Relaxed structures from a DFT study of B on C's site at the Si core of the basal 90° Shockley partial in SiC (P63mc)

They can include metastable forms and reference structures, such as a clean host or a free molecule. Learned potentials proposed many of the starting structures, and made any amorphous part.

The defect in the dipole's cell (BC447Si448, charge -1), relaxed in r2SCAN:
896
Lattice="19.5304 -20.1947 -1.4829 17.7455 20.1947 1.5496 0 0 12.3107" pbc="T T T"
C 7.011 -2.977 -0.084
Si 5.334 -2.252 -0.104
C 19.105 -17.97 -0.037
Si 20.901 -17.345 -0.037
C 20.987 -15.451 -0.012
C 15.697 -15.424 -0.016
Si 17.464 -14.802 -0.01
Si 22.777 -14.826 -0.005
C 17.502 -12.908 0.012
C 22.816 -12.921 0.022
Si 15.735 -12.278 0.014
Si 21.041 -12.286 0.02
Si 26.389 -12.313 0.045
C 10.428 -10.423 0.024
C 15.736 -10.396 0.033
C 21.052 -10.391 0.04
Si 13.961 -9.779 0.033
Si 19.271 -9.76 0.041
Si 24.619 -9.747 0.049
C 8.648 -7.95 0.005
Si 10.42 -7.358 0.038
C 31.815 -5.319 0.027
Si 6.936 -4.852 -0.033
Si 28.179 -4.575 0.036
C 33.738 -2.812 -0.009
C 28.17 -2.606 0
Si 31.968 -2.149 -0.024
C 26.399 -10.396 0.052
C 13.941 -7.898 0.052
C 19.249 -7.863 0.061
C 24.615 -7.831 0.065
C 29.974 -7.825 0.052
Si 15.694 -7.259 0.061
Si 21.02 -7.231 0.067
Si 26.399 -7.176 0.066
C 10.412 -5.506 0.062
C 15.643 -5.374 0.086
C 20.966 -5.339 0.089
C 26.383 -5.258 0.081
Si 12.138 -4.819 0.086
Si 17.39 -4.727 0.092
Si 22.736 -4.693 0.096
C 12.083 -2.932 0.134
C 17.275 -2.834 0.116
C 22.618 -2.8 0.126
Si 15.48 -2.218 0.126
Si 20.792 -2.186 0.121
Si 26.223 -2.076 0.131
C 20.574 -0.304 0.14
Si 18.769 0.323 0.13
Si 10.32 -2.406 0.157
C 15.253 -0.333 0.154
Si 13.427 0.279 0.199
Si 24.049 0.371 0.196
C 25.84 -0.228 0.299
C 9.897 -0.572 0.453
C 8.309 -0.556 1.1
C 29.619 -0.202 1.302
C 4.438 -2.874 1.447
Si 7.89 -2.39 1.441
Si 2.714 -2.213 1.449
C 2.933 -0.317 1.409
Si 4.76 0.294 1.363
Si 31.407 0.39 1.424
C 4.939 2.185 1.428
Si 6.778 2.769 1.437
Si 18.244 -17.333 1.504
C 23.659 -15.47 1.53
C 18.333 -15.441 1.526
Si 14.841 -14.78 1.534
Si 20.111 -14.812 1.53
Si 13.094 -12.269 1.548
Si 7.768 -7.351 1.538
C 7.78 -5.493 1.521
C 31.001 -2.763 1.529
Si 34.671 -2.184 1.523
Si 29.209 -2.051 1.499
C 34.882 -0.292 1.486
Si 36.684 0.334 1.498
C 31.586 2.275 1.497
Si 33.357 2.884 1.51
Si 28.168 3.005 1.522
C 6.821 4.678 1.493
B 28.178 4.879 1.54
Si 29.972 5.455 1.536
Si 10.43 10.44 1.544
C 15.801 12.31 1.53
C 21.1 12.285 1.534
Si 17.586 12.932 1.527
Si 22.872 12.888 1.535
Si 12.243 12.975 1.528
C 17.646 14.825 1.505
C 22.909 14.766 1.511
Si 14.1 15.486 1.502
Si 19.437 15.453 1.5
C 19.556 17.35 1.468
Si 17.812 17.996 1.468
C 14.863 -12.893 1.551
C 20.153 -12.913 1.554
C 25.489 -12.944 1.577
Si 18.382 -12.284 1.555
Si 23.712 -12.294 1.567
C 13.091 -10.399 1.572
C 18.388 -10.394 1.575
C 23.725 -10.389 1.583
Si 11.311 -9.811 1.564
Si 16.611 -9.766 1.576
Si 21.941 -9.754 1.583
Si 27.291 -9.746 1.594
C 11.301 -7.944 1.577
C 16.587 -7.874 1.597
C 21.927 -7.851 1.602
C 27.296 -7.819 1.601
Si 13.052 -7.299 1.593
Si 18.35 -7.243 1.603
Si 23.705 -7.209 1.607
Si 29.08 -7.169 1.589
C 13.018 -5.423 1.62
C 18.293 -5.355 1.626
C 23.663 -5.312 1.628
C 29.093 -5.238 1.577
Si 9.542 -4.917 1.602
Si 14.751 -4.752 1.63
Si 20.052 -4.714 1.632
Si 30.926 -4.66 1.563
Si 25.444 -4.646 1.631
C 10.51 2.087 1.649
C 21.246 2.229 1.647
C 26.417 2.361 1.642
Si 12.303 2.77 1.648
Si 17.7 2.837 1.641
Si 22.989 2.877 1.646
C 12.236 4.674 1.605
C 17.612 4.726 1.612
C 22.916 4.762 1.611
Si 8.627 5.289 1.561
Si 14.02 5.332 1.604
Si 19.379 5.364 1.608
Si 24.669 5.429 1.596
C 8.636 7.221 1.555
C 13.992 7.24 1.579
C 19.338 7.258 1.584
C 24.644 7.304 1.578
C 29.977 7.342 1.559
Si 12.205 7.866 1.57
Si 17.56 7.88 1.579
Si 22.873 7.892 1.58
Si 28.179 7.893 1.562
C 12.207 9.779 1.551
C 17.551 9.771 1.557
C 22.855 9.768 1.563
Si 15.778 10.408 1.551
Si 21.09 10.396 1.556
Si 26.4 10.376 1.566
C 9.557 -3.085 1.667
C 14.65 -2.858 1.663
C 19.932 -2.821 1.656
C 25.349 -2.749 1.669
Si 12.867 -2.259 1.683
Si 18.124 -2.201 1.657
Si 23.486 -2.156 1.669
C 17.918 -0.316 1.671
C 23.217 -0.28 1.721
Si 16.105 0.31 1.684
Si 21.419 0.339 1.682
C 15.936 2.203 1.651
C 12.576 -0.376 1.765
Si 10.705 0.187 1.893
Si 26.617 0.534 1.888
Si 7.492 0.208 2.747
Si 28.831 0.537 2.814
C 5.621 -0.358 2.874
C 19.106 -17.97 3.04
Si 20.902 -17.345 3.04
Si 6.936 -4.852 3.045
C 7.012 -2.978 2.993
Si 5.334 -2.252 2.973
C 32.238 -0.265 2.975
Si 2.074 0.322 2.957
Si 34.035 0.35 3.02
C 7.686 2.107 2.967
C 2.243 2.214 2.98
C 34.207 2.239 3.046
Si 4.056 2.827 2.975
Si 30.76 2.947 3.044
Si 5.931 5.334 3.034
C 14.978 14.84 3.044
C 20.29 14.808 3.044
Si 22.071 15.423 3.04
Si 16.78 15.466 3.039
C 16.898 17.363 3.013
C 20.987 -15.451 3.066
C 15.703 -15.426 3.068
Si 17.467 -14.803 3.07
Si 22.777 -14.826 3.073
C 17.503 -12.908 3.091
C 22.816 -12.921 3.1
Si 15.736 -12.277 3.091
Si 21.042 -12.286 3.098
Si 26.389 -12.313 3.123
C 10.43 -10.408 3.106
C 15.737 -10.395 3.112
C 21.052 -10.391 3.118
C 26.399 -10.396 3.13
Si 13.962 -9.778 3.112
Si 19.271 -9.76 3.118
Si 24.619 -9.747 3.127
C 8.648 -7.949 3.083
C 13.941 -7.897 3.131
C 19.249 -7.863 3.139
C 24.615 -7.831 3.143
C 29.974 -7.825 3.129
Si 10.42 -7.358 3.115
Si 15.695 -7.258 3.139
Si 21.021 -7.231 3.144
Si 26.399 -7.177 3.144
C 10.412 -5.506 3.14
C 31.815 -5.32 3.104
Si 28.179 -4.575 3.114
C 33.738 -2.813 3.068
C 28.17 -2.606 3.08
Si 31.968 -2.149 3.053
C 29.011 2.365 3.053
Si 9.544 2.694 3.139
C 9.528 4.628 3.118
C 14.934 4.711 3.149
C 30.841 4.816 3.086
Si 11.32 5.298 3.134
Si 16.709 5.353 3.145
Si 22.03 5.38 3.146
Si 27.289 5.471 3.108
C 11.31 7.222 3.111
C 16.67 7.252 3.121
C 21.994 7.268 3.122
C 27.283 7.349 3.119
Si 9.531 7.867 3.095
Si 14.885 7.873 3.115
Si 20.221 7.883 3.119
Si 25.52 7.916 3.117
C 9.537 9.789 3.083
C 14.883 9.772 3.093
C 20.207 9.768 3.099
C 25.506 9.78 3.107
Si 13.106 10.417 3.087
Si 18.439 10.404 3.092
Si 23.738 10.388 3.098
C 13.128 12.328 3.069
C 18.458 12.3 3.07
C 23.738 12.263 3.079
Si 14.921 12.945 3.065
Si 20.236 12.919 3.068
C 15.643 -5.374 3.164
C 20.966 -5.339 3.166
C 26.382 -5.258 3.159
Si 12.138 -4.818 3.163
Si 17.39 -4.727 3.169
Si 22.736 -4.693 3.173
C 12.083 -2.932 3.211
C 17.275 -2.834 3.194
C 22.618 -2.8 3.204
Si 10.32 -2.406 3.235
Si 15.48 -2.218 3.204
Si 20.792 -2.186 3.198
Si 26.221 -2.077 3.213
C 15.253 -0.333 3.231
C 20.574 -0.304 3.217
Si 18.769 0.323 3.208
C 13.244 2.172 3.2
C 18.603 2.215 3.184
C 23.862 2.258 3.194
Si 15.019 2.819 3.185
Si 20.357 2.851 3.181
Si 25.571 2.975 3.172
C 20.272 4.737 3.152
C 25.517 4.833 3.154
Si 13.427 0.28 3.277
Si 24.045 0.37 3.274
C 25.833 -0.231 3.383
C 9.897 -0.572 3.531
C 8.309 -0.556 4.178
C 29.627 -0.211 4.385
Si 4.76 0.294 4.441
C 4.438 -2.874 4.524
Si 7.89 -2.39 4.519
Si 2.714 -2.213 4.527
C 2.933 -0.317 4.487
Si 31.411 0.385 4.502
C 4.939 2.185 4.505
Si 6.778 2.769 4.515
C 19.556 17.35 4.545
Si 17.812 17.996 4.546
C 18.009 19.892 4.519
Si 18.246 -17.333 4.582
C 23.659 -15.47 4.607
C 18.335 -15.442 4.605
Si 14.833 -14.779 4.604
Si 20.113 -14.812 4.609
C 14.858 -12.894 4.627
C 20.153 -12.913 4.632
Si 13.088 -12.275 4.626
Si 18.383 -12.283 4.633
Si 23.713 -12.294 4.644
C 13.088 -10.404 4.646
Si 11.313 -9.805 4.644
Si 7.768 -7.35 4.615
C 7.779 -5.492 4.599
Si 30.926 -4.662 4.64
C 31.003 -2.765 4.606
Si 34.671 -2.185 4.601
Si 29.212 -2.055 4.579
C 34.882 -0.292 4.564
Si 36.684 0.334 4.575
C 31.589 2.271 4.575
Si 33.36 2.882 4.588
Si 28.168 3.024 4.598
C 6.821 4.678 4.571
C 28.175 4.87 4.646
Si 8.627 5.289 4.639
Si 29.945 5.448 4.61
C 8.637 7.221 4.633
C 29.953 7.323 4.634
Si 12.205 7.866 4.647
Si 28.175 7.924 4.641
C 12.207 9.779 4.628
C 17.55 9.771 4.635
C 22.854 9.768 4.64
Si 10.43 10.44 4.621
Si 15.777 10.408 4.629
Si 21.09 10.397 4.634
Si 26.398 10.38 4.643
C 15.801 12.309 4.607
C 21.1 12.285 4.611
Si 17.586 12.932 4.604
Si 22.872 12.888 4.612
Si 12.243 12.975 4.605
C 17.646 14.825 4.582
C 22.909 14.766 4.588
Si 14.1 15.485 4.58
Si 19.437 15.453 4.577
C 25.489 -12.944 4.654
C 18.389 -10.394 4.653
C 23.725 -10.389 4.661
Si 16.612 -9.765 4.654
Si 21.941 -9.754 4.661
Si 27.291 -9.746 4.672
C 11.303 -7.941 4.656
C 16.588 -7.874 4.675
C 21.927 -7.851 4.68
C 27.296 -7.819 4.679
Si 13.053 -7.297 4.671
Si 18.35 -7.243 4.681
Si 23.705 -7.209 4.685
Si 29.08 -7.17 4.667
C 13.018 -5.422 4.698
C 18.293 -5.355 4.704
C 23.663 -5.312 4.706
C 29.093 -5.238 4.654
Si 9.542 -4.917 4.68
Si 14.751 -4.751 4.708
Si 20.052 -4.713 4.71
Si 25.444 -4.647 4.71
C 9.557 -3.085 4.745
C 14.65 -2.858 4.74
C 19.932 -2.821 4.734
C 25.348 -2.751 4.749
Si 18.124 -2.201 4.734
Si 23.485 -2.156 4.748
C 17.918 -0.316 4.748
C 10.509 2.087 4.726
C 15.936 2.203 4.729
C 21.245 2.228 4.726
C 26.429 2.388 4.717
Si 12.303 2.77 4.726
Si 17.7 2.837 4.719
Si 22.986 2.877 4.724
C 12.236 4.674 4.682
C 17.612 4.726 4.69
C 22.907 4.761 4.695
Si 14.02 5.332 4.682
Si 19.378 5.365 4.686
Si 24.652 5.429 4.678
C 13.991 7.24 4.657
C 19.338 7.258 4.661
C 24.637 7.303 4.659
Si 17.559 7.88 4.656
Si 22.868 7.894 4.658
Si 12.867 -2.259 4.76
C 12.576 -0.376 4.843
C 23.215 -0.28 4.8
Si 16.105 0.31 4.761
Si 21.417 0.339 4.761
Si 10.705 0.187 4.971
Si 26.623 0.545 4.957
Si 7.492 0.208 5.824
Si 28.834 0.546 5.88
C 5.621 -0.358 5.951
Si 2.074 0.322 6.034
C 7.686 2.107 6.045
C 19.107 -17.971 6.118
Si 20.903 -17.345 6.118
C 20.989 -15.451 6.143
C 15.693 -15.425 6.139
Si 17.464 -14.803 6.145
Si 6.936 -4.852 6.123
C 7.012 -2.977 6.071
C 33.739 -2.813 6.146
Si 5.334 -2.252 6.051
Si 31.97 -2.15 6.131
C 32.241 -0.266 6.054
Si 34.037 0.349 6.098
C 2.243 2.213 6.057
C 34.209 2.237 6.124
C 29.009 2.39 6.119
Si 4.056 2.827 6.052
Si 30.767 2.943 6.119
C 30.815 4.816 6.149
Si 5.931 5.334 6.111
C 13.128 12.328 6.147
C 18.458 12.3 6.147
Si 14.921 12.945 6.143
Si 20.236 12.919 6.146
C 14.978 14.84 6.122
C 20.29 14.808 6.121
Si 22.072 15.423 6.118
Si 16.78 15.466 6.117
C 16.898 17.363 6.09
Si 22.778 -14.826 6.15
C 17.5 -12.908 6.168
C 22.816 -12.921 6.177
Si 15.734 -12.278 6.169
Si 21.042 -12.286 6.175
Si 26.389 -12.313 6.201
C 10.429 -10.413 6.179
C 15.736 -10.396 6.188
C 21.052 -10.391 6.195
C 26.399 -10.396 6.207
Si 13.961 -9.78 6.188
Si 19.271 -9.76 6.196
Si 24.619 -9.747 6.205
C 8.648 -7.95 6.161
C 13.941 -7.899 6.207
C 19.25 -7.863 6.216
C 24.615 -7.831 6.22
C 29.974 -7.826 6.207
Si 10.42 -7.356 6.193
Si 15.695 -7.259 6.216
Si 21.021 -7.231 6.222
Si 26.399 -7.177 6.222
C 10.411 -5.505 6.218
C 15.643 -5.374 6.242
C 20.966 -5.339 6.244
C 26.383 -5.259 6.237
C 31.815 -5.319 6.182
Si 12.138 -4.818 6.241
Si 17.39 -4.727 6.247
Si 28.179 -4.576 6.192
C 28.169 -2.607 6.157
Si 9.544 2.694 6.217
C 9.528 4.628 6.196
C 14.933 4.711 6.227
C 20.268 4.737 6.231
C 25.54 4.833 6.217
Si 11.32 5.298 6.211
Si 16.708 5.353 6.223
Si 22.025 5.381 6.225
Si 27.302 5.464 6.173
C 11.311 7.221 6.188
C 16.67 7.252 6.198
C 21.991 7.268 6.201
C 27.293 7.328 6.181
Si 9.531 7.867 6.172
Si 14.885 7.873 6.192
Si 20.219 7.883 6.197
Si 25.519 7.91 6.19
C 9.537 9.789 6.161
C 14.882 9.773 6.171
C 20.206 9.768 6.176
C 25.51 9.775 6.184
Si 13.106 10.417 6.164
Si 18.439 10.404 6.17
Si 23.739 10.385 6.176
C 23.739 12.261 6.157
Si 22.736 -4.693 6.251
C 12.083 -2.932 6.289
C 17.275 -2.834 6.272
C 22.618 -2.8 6.282
Si 10.32 -2.406 6.312
Si 15.48 -2.218 6.281
Si 20.791 -2.187 6.276
Si 26.223 -2.075 6.288
C 15.253 -0.333 6.309
C 20.573 -0.304 6.296
Si 18.768 0.323 6.286
C 13.244 2.172 6.278
C 18.602 2.215 6.262
C 23.865 2.26 6.27
Si 15.018 2.819 6.262
Si 20.355 2.851 6.259
Si 25.571 2.972 6.252
Si 13.427 0.279 6.355
Si 24.047 0.37 6.351
C 25.841 -0.222 6.455
C 9.897 -0.572 6.609
C 8.309 -0.556 7.255
C 29.622 -0.199 7.456
Si 4.76 0.294 7.518
C 4.438 -2.874 7.602
Si 7.89 -2.39 7.597
Si 2.714 -2.213 7.604
C 2.933 -0.317 7.565
C 34.884 -0.293 7.642
Si 31.412 0.385 7.578
C 4.939 2.185 7.583
Si 6.778 2.769 7.593
C 6.821 4.678 7.649
C 19.556 17.35 7.623
Si 17.812 17.996 7.623
C 18.009 19.891 7.596
Si 18.246 -17.333 7.659
C 23.659 -15.47 7.685
C 18.336 -15.442 7.678
Si 14.834 -14.779 7.682
Si 20.113 -14.812 7.685
C 14.858 -12.894 7.704
C 20.153 -12.913 7.709
C 25.489 -12.944 7.732
Si 13.088 -12.275 7.708
Si 18.383 -12.283 7.71
Si 23.713 -12.294 7.722
C 13.088 -10.404 7.723
C 18.389 -10.394 7.73
C 23.725 -10.389 7.739
Si 11.313 -9.805 7.721
Si 16.612 -9.765 7.731
Si 21.941 -9.754 7.739
Si 27.291 -9.746 7.75
C 11.303 -7.941 7.732
Si 7.768 -7.35 7.693
Si 13.053 -7.297 7.748
Si 29.08 -7.17 7.745
C 7.78 -5.492 7.676
C 29.093 -5.238 7.732
Si 30.926 -4.66 7.718
C 31.001 -2.762 7.684
Si 34.672 -2.185 7.679
Si 29.21 -2.051 7.654
Si 36.685 0.333 7.653
C 31.589 2.273 7.651
Si 33.361 2.881 7.665
Si 28.168 3.02 7.679
C 28.177 4.867 7.695
Si 8.627 5.289 7.716
Si 29.947 5.448 7.693
C 8.637 7.221 7.71
C 13.992 7.24 7.734
C 19.336 7.258 7.739
C 24.639 7.302 7.733
C 29.954 7.32 7.714
Si 12.205 7.866 7.725
Si 17.558 7.88 7.734
Si 22.868 7.893 7.735
Si 28.178 7.921 7.718
C 12.207 9.778 7.706
C 17.55 9.771 7.712
C 22.855 9.768 7.718
Si 10.43 10.44 7.699
Si 15.777 10.408 7.706
Si 21.09 10.397 7.711
Si 26.398 10.379 7.721
C 15.801 12.31 7.685
C 21.1 12.285 7.689
Si 17.586 12.932 7.682
Si 22.873 12.887 7.69
Si 12.243 12.975 7.684
C 17.646 14.825 7.66
C 22.909 14.765 7.666
Si 14.101 15.485 7.657
Si 19.437 15.453 7.655
C 16.588 -7.874 7.752
C 21.927 -7.851 7.758
C 27.296 -7.819 7.757
Si 18.35 -7.243 7.758
Si 23.706 -7.209 7.763
C 13.018 -5.422 7.775
C 18.293 -5.355 7.781
C 23.663 -5.311 7.783
Si 9.542 -4.917 7.758
Si 14.751 -4.751 7.785
Si 20.052 -4.714 7.787
Si 25.444 -4.645 7.787
C 9.557 -3.085 7.822
C 14.65 -2.858 7.818
C 19.931 -2.821 7.812
C 25.349 -2.748 7.824
Si 12.867 -2.259 7.838
Si 18.124 -2.201 7.812
Si 23.485 -2.156 7.825
C 17.917 -0.316 7.826
Si 16.105 0.309 7.839
Si 21.418 0.339 7.838
C 10.509 2.087 7.804
C 15.936 2.202 7.806
C 21.247 2.229 7.803
C 26.43 2.388 7.795
Si 12.303 2.77 7.803
Si 17.699 2.837 7.797
Si 22.987 2.877 7.802
C 12.236 4.674 7.76
C 17.61 4.726 7.767
C 22.915 4.761 7.766
Si 14.02 5.332 7.759
Si 19.375 5.365 7.763
Si 24.661 5.43 7.752
C 12.576 -0.376 7.92
C 23.216 -0.279 7.876
Si 10.705 0.187 8.048
Si 26.623 0.544 8.038
Si 7.492 0.208 8.902
C 5.621 -0.358 9.029
Si 28.834 0.547 8.96
C 7.011 -2.977 9.149
Si 5.334 -2.252 9.128
C 32.241 -0.266 9.13
Si 2.074 0.322 9.112
C 7.686 2.107 9.122
C 2.243 2.214 9.135
Si 4.056 2.827 9.13
C 19.105 -17.97 9.196
Si 20.902 -17.345 9.196
C 20.987 -15.451 9.22
C 15.704 -15.425 9.211
Si 17.468 -14.802 9.22
Si 22.777 -14.826 9.228
C 17.503 -12.908 9.244
Si 15.736 -12.277 9.246
C 8.647 -7.949 9.238
Si 6.936 -4.852 9.2
C 33.739 -2.813 9.224
C 28.169 -2.607 9.233
Si 31.969 -2.15 9.209
Si 34.037 0.349 9.175
C 34.21 2.237 9.2
C 29.01 2.39 9.195
Si 30.767 2.943 9.199
C 30.815 4.816 9.225
Si 5.931 5.334 9.189
Si 27.302 5.464 9.239
C 9.537 9.789 9.238
C 14.882 9.773 9.249
Si 13.106 10.417 9.242
Si 18.439 10.404 9.247
C 13.128 12.328 9.225
C 18.458 12.3 9.225
C 23.739 12.261 9.234
Si 14.921 12.945 9.221
Si 20.235 12.919 9.223
C 14.978 14.84 9.2
C 20.29 14.808 9.199
Si 22.071 15.423 9.196
Si 16.78 15.466 9.195
C 16.898 17.363 9.168
C 22.816 -12.921 9.255
Si 21.041 -12.286 9.253
Si 26.389 -12.313 9.279
C 10.43 -10.408 9.253
C 15.737 -10.395 9.265
C 21.052 -10.391 9.273
C 26.399 -10.396 9.285
Si 13.962 -9.778 9.265
Si 19.271 -9.76 9.274
Si 24.619 -9.747 9.282
C 13.941 -7.897 9.284
C 19.249 -7.863 9.294
C 24.615 -7.831 9.298
C 29.974 -7.825 9.285
Si 10.42 -7.358 9.271
Si 15.695 -7.258 9.294
Si 21.021 -7.231 9.3
Si 26.399 -7.177 9.299
C 10.412 -5.506 9.295
C 15.643 -5.374 9.319
C 20.966 -5.339 9.322
C 26.383 -5.258 9.314
C 31.815 -5.319 9.259
Si 12.138 -4.818 9.319
Si 17.39 -4.727 9.325
Si 22.736 -4.693 9.329
Si 28.179 -4.575 9.269
C 17.275 -2.834 9.349
C 18.602 2.215 9.339
C 23.866 2.26 9.347
Si 9.544 2.694 9.295
Si 15.018 2.819 9.34
Si 20.356 2.851 9.336
Si 25.572 2.972 9.334
C 9.528 4.628 9.274
C 14.933 4.711 9.305
C 20.268 4.737 9.305
C 25.54 4.833 9.289
Si 11.32 5.298 9.289
Si 16.708 5.353 9.301
Si 22.024 5.381 9.299
C 11.311 7.221 9.266
C 16.67 7.252 9.277
C 21.991 7.268 9.276
C 27.293 7.328 9.251
Si 9.531 7.867 9.25
Si 14.885 7.873 9.27
Si 20.219 7.883 9.274
Si 25.519 7.91 9.268
C 20.206 9.768 9.253
C 25.51 9.775 9.261
Si 23.739 10.385 9.254
C 12.083 -2.932 9.367
C 22.618 -2.8 9.359
Si 10.32 -2.406 9.39
Si 15.48 -2.218 9.359
Si 20.791 -2.187 9.353
Si 26.223 -2.074 9.366
C 15.253 -0.333 9.387
C 20.573 -0.304 9.373
Si 13.427 0.279 9.432
Si 18.769 0.323 9.363
Si 24.047 0.37 9.429
C 13.244 2.172 9.355
C 25.839 -0.222 9.533
C 9.897 -0.572 9.686
C 8.309 -0.556 10.333
C 29.626 -0.209 10.527
C 2.933 -0.317 10.642
Si 4.76 0.294 10.596
Si 18.244 -17.332 10.737
C 4.438 -2.874 10.679
Si 7.89 -2.39 10.674
Si 2.714 -2.213 10.682
Si 29.211 -2.054 10.729
C 34.882 -0.292 10.72
Si 36.684 0.334 10.731
Si 31.411 0.386 10.654
C 4.939 2.185 10.661
C 31.591 2.272 10.727
Si 6.778 2.769 10.67
Si 33.361 2.882 10.741
C 6.821 4.678 10.726
C 28.177 4.869 10.745
C 17.646 14.825 10.738
C 22.909 14.766 10.743
Si 14.101 15.485 10.735
Si 19.437 15.453 10.733
C 19.556 17.35 10.701
Si 17.812 17.996 10.701
C 18.009 19.891 10.674
C 23.659 -15.47 10.763
C 18.333 -15.441 10.758
Si 14.842 -14.779 10.752
Si 20.111 -14.812 10.763
C 14.863 -12.893 10.779
C 20.153 -12.913 10.787
C 25.489 -12.944 10.81
Si 13.094 -12.269 10.786
Si 18.382 -12.284 10.788
Si 23.712 -12.294 10.8
C 13.091 -10.399 10.797
C 18.388 -10.394 10.808
C 23.725 -10.389 10.816
Si 11.311 -9.81 10.801
Si 16.611 -9.766 10.809
Si 21.941 -9.754 10.816
Si 27.291 -9.746 10.827
C 11.301 -7.944 10.81
C 16.587 -7.874 10.829
C 21.927 -7.851 10.835
C 27.296 -7.819 10.834
Si 7.768 -7.351 10.771
Si 13.052 -7.299 10.826
Si 18.35 -7.243 10.836
Si 23.705 -7.209 10.84
Si 29.08 -7.17 10.822
C 7.78 -5.493 10.754
C 29.093 -5.238 10.809
Si 9.542 -4.917 10.836
Si 30.926 -4.661 10.796
C 31.003 -2.764 10.761
Si 34.671 -2.185 10.756
Si 28.171 3.023 10.762
C 12.236 4.674 10.838
C 17.612 4.726 10.845
C 22.906 4.761 10.837
Si 8.627 5.289 10.794
Si 14.02 5.332 10.837
Si 19.378 5.365 10.841
Si 24.652 5.429 10.827
Si 29.945 5.448 10.776
C 8.637 7.221 10.788
C 13.991 7.24 10.812
C 19.338 7.258 10.817
C 24.636 7.303 10.807
C 29.952 7.323 10.794
Si 12.205 7.866 10.803
Si 17.559 7.88 10.812
Si 22.868 7.894 10.812
Si 28.175 7.925 10.794
C 12.207 9.778 10.784
C 17.55 9.771 10.79
C 22.854 9.768 10.795
Si 10.43 10.44 10.777
Si 15.777 10.408 10.784
Si 21.089 10.397 10.789
Si 26.398 10.38 10.8
C 15.801 12.31 10.763
C 21.1 12.285 10.766
Si 17.586 12.932 10.76
Si 22.872 12.888 10.768
Si 12.243 12.975 10.761
C 13.018 -5.423 10.853
C 18.293 -5.355 10.859
C 23.663 -5.312 10.861
Si 14.751 -4.752 10.863
Si 20.052 -4.714 10.865
Si 25.444 -4.646 10.864
C 9.557 -3.085 10.9
C 14.65 -2.858 10.896
C 19.932 -2.821 10.89
C 25.349 -2.75 10.901
Si 12.867 -2.26 10.915
Si 18.124 -2.201 10.89
Si 23.486 -2.156 10.902
C 17.918 -0.316 10.904
Si 16.105 0.309 10.917
Si 21.418 0.339 10.916
C 10.509 2.087 10.882
C 15.936 2.203 10.884
C 21.245 2.228 10.879
C 26.432 2.388 10.874
Si 12.303 2.77 10.881
Si 17.7 2.837 10.874
Si 22.986 2.878 10.88
C 12.576 -0.376 10.998
C 23.216 -0.28 10.954
Si 10.705 0.187 11.126
Si 26.625 0.544 11.117
Si 7.493 0.208 11.98
Si 28.838 0.539 12.029
C 5.621 -0.358 12.107
C 32.237 -0.264 12.209
Si 2.074 0.322 12.19
C 7.686 2.107 12.2
C 2.243 2.214 12.213
Si 4.056 2.827 12.208
C 16.898 17.363 12.246
Si 34.034 0.35 12.253
C 34.207 2.239 12.279
C 29.019 2.364 12.26
Si 30.764 2.947 12.275
C 30.843 4.817 12.288
Si 5.931 5.334 12.267
Si 27.289 5.472 12.303
C 11.31 7.222 12.344
C 27.282 7.349 12.313
Si 9.531 7.867 12.328
Si 14.885 7.873 12.348
Si 25.519 7.916 12.341
C 9.537 9.789 12.316
C 14.883 9.773 12.326
C 20.207 9.768 12.331
C 25.505 9.78 12.338
Si 13.106 10.417 12.32
Si 18.439 10.404 12.325
Si 23.737 10.388 12.332
C 13.128 12.328 12.302
C 18.458 12.3 12.303
C 23.738 12.263 12.312
Si 14.921 12.945 12.298
Si 20.236 12.919 12.301
C 14.978 14.84 12.278
C 20.29 14.808 12.277
Si 22.071 15.423 12.273
Si 16.78 15.466 12.273
C 13.244 2.172 12.433
C 18.603 2.215 12.417
C 23.864 2.259 12.423
Si 9.544 2.694 12.372
Si 15.019 2.819 12.418
Si 20.357 2.851 12.414
Si 25.574 2.976 12.415
C 9.528 4.628 12.351
C 14.934 4.711 12.383
C 20.271 4.737 12.384
C 25.515 4.834 12.352
Si 11.32 5.298 12.367
Si 16.709 5.353 12.379
Si 22.03 5.38 12.378
C 16.67 7.252 12.354
C 21.994 7.268 12.355
Si 20.221 7.883 12.352
C 18.009 19.892 13.752
